Relaxed structures from a DFT study of these cases:
- rutile TiO2 with 1 Al for Ti and 1 F for O in 16 formula units; lowest arrangement found, stress-free
- anatase TiO2 with 1 Al for Ti and 1 F for O in 16 formula units; lowest arrangement found, stress-free
- α-PbO2-type TiO2 with 1 Al for Ti and 1 F for O in 16 formula units; lowest arrangement found, stress-free
- brookite TiO2 with 1 Al for Ti and 1 F for O in 16 formula units; lowest arrangement found, stress-free

They can include metastable forms, forms that only their symmetry keeps from distorting, and reference structures, such as a clean host or a free molecule. Many lattices were held, and may come from another functional. Learned potentials proposed many of the starting structures, and made any amorphous part.

A crystal, started in the brookite structure (1 Al, 1 F, 31 O and 15 Ti atoms), loosely relaxed in r2SCAN+rVV10 with the lattice free:
48
Lattice="-0.0065 5.4198 5.1001 -0.0071 5.4422 -5.1239 -9.146 0.0115 -0.0005" pbc="T T T"
Ti -1.209 4.887 -4.435
O -9.069 6.241 -4.202
O -4.503 6.28 -3.502
Ti -5.771 4.945 -3.271
O -2.129 4.825 -2.763
O -2.445 7.563 -2.741
O -6.695 3.355 -2.383
O -7.115 6.091 -2.378
Ti -1.184 3.244 -1.856
Ti -3.367 6 -1.862
Al -1.243 8.776 -1.923
O -9.067 1.91 -1.624
O -4.676 4.655 -1.626
F -0.04 7.372 -1.578
O -4.478 1.914 -0.958
O -0.098 4.621 -0.945
O -4.493 7.354 -0.948
Ti -5.682 3.246 -0.742
Ti -7.901 5.903 -0.657
Ti -5.78 8.678 -0.727
O -2.116 8.754 -0.262
O -2.47 0.614 -0.177
O -2.119 3.325 -0.198
O -2.47 6.034 -0.19
O -7.046 2.151 0.167
O -6.693 4.831 0.178
O -7.07 7.554 0.152
O -6.705 10.275 0.162
Ti -1.178 4.898 0.696
Ti -3.365 7.691 0.652
Ti -3.363 2.2 0.752
O -4.663 3.536 0.928
O -9.057 6.244 0.923
O -4.679 8.989 0.926
O -4.485 6.249 1.597
O -0.104 8.951 1.597
Ti -7.951 2.222 1.744
O -0.136 3.481 1.655
Ti -5.717 4.93 1.877
Ti -7.976 7.643 1.851
O -2.464 7.539 2.342
O -2.115 4.805 2.385
O -6.704 3.314 2.741
O -7.042 6.043 2.721
Ti -3.368 5.958 3.23
O -4.672 4.627 3.487
O -0.108 4.566 4.127
Ti -8.022 5.894 4.363

A crystal, started in the brookite structure (1 Al, 1 F, 31 O and 15 Ti atoms), loosely relaxed in LDA with the lattice free:
48
Lattice="-0.0082 5.3727 5.0579 -0.0073 5.3951 -5.0817 -9.0772 0.013 0.0008" pbc="T T T"
Ti -1.2 4.839 -4.395
O -8.995 6.185 -4.161
O -4.465 6.221 -3.479
Ti -5.733 4.897 -3.241
O -2.111 4.787 -2.734
O -2.429 7.498 -2.717
O -6.643 3.323 -2.365
O -7.064 6.036 -2.363
Al -1.234 8.701 -1.905
Ti -1.174 3.225 -1.841
Ti -3.346 5.957 -1.847
O -8.995 1.899 -1.604
O -4.646 4.623 -1.605
F -0.024 7.304 -1.568
O -4.437 1.904 -0.954
O -0.099 4.585 -0.943
O -4.458 7.296 -0.944
Ti -5.643 3.228 -0.736
Ti -7.845 5.863 -0.65
Ti -5.736 8.613 -0.718
O -2.099 8.671 -0.251
O -2.455 0.603 -0.171
O -2.101 3.292 -0.193
O -2.457 5.978 -0.183
O -7.019 7.496 0.149
O -6.994 2.139 0.157
O -6.64 4.794 0.175
O -6.651 10.195 0.158
Ti -3.343 2.173 0.742
Ti -1.175 4.85 0.687
Ti -3.346 7.616 0.653
O -4.634 3.501 0.928
O -8.988 6.192 0.918
O -4.652 8.907 0.928
O -0.136 3.449 1.634
O -4.448 6.192 1.577
O -0.108 8.87 1.579
Ti -7.891 2.198 1.728
Ti -7.92 7.569 1.835
Ti -5.676 4.879 1.862
O -2.45 7.479 2.328
O -2.099 4.773 2.363
O -6.648 3.279 2.714
O -6.994 5.986 2.693
Ti -3.346 5.915 3.205
O -4.642 4.593 3.468
O -0.11 4.53 4.092
Ti -7.962 5.853 4.328
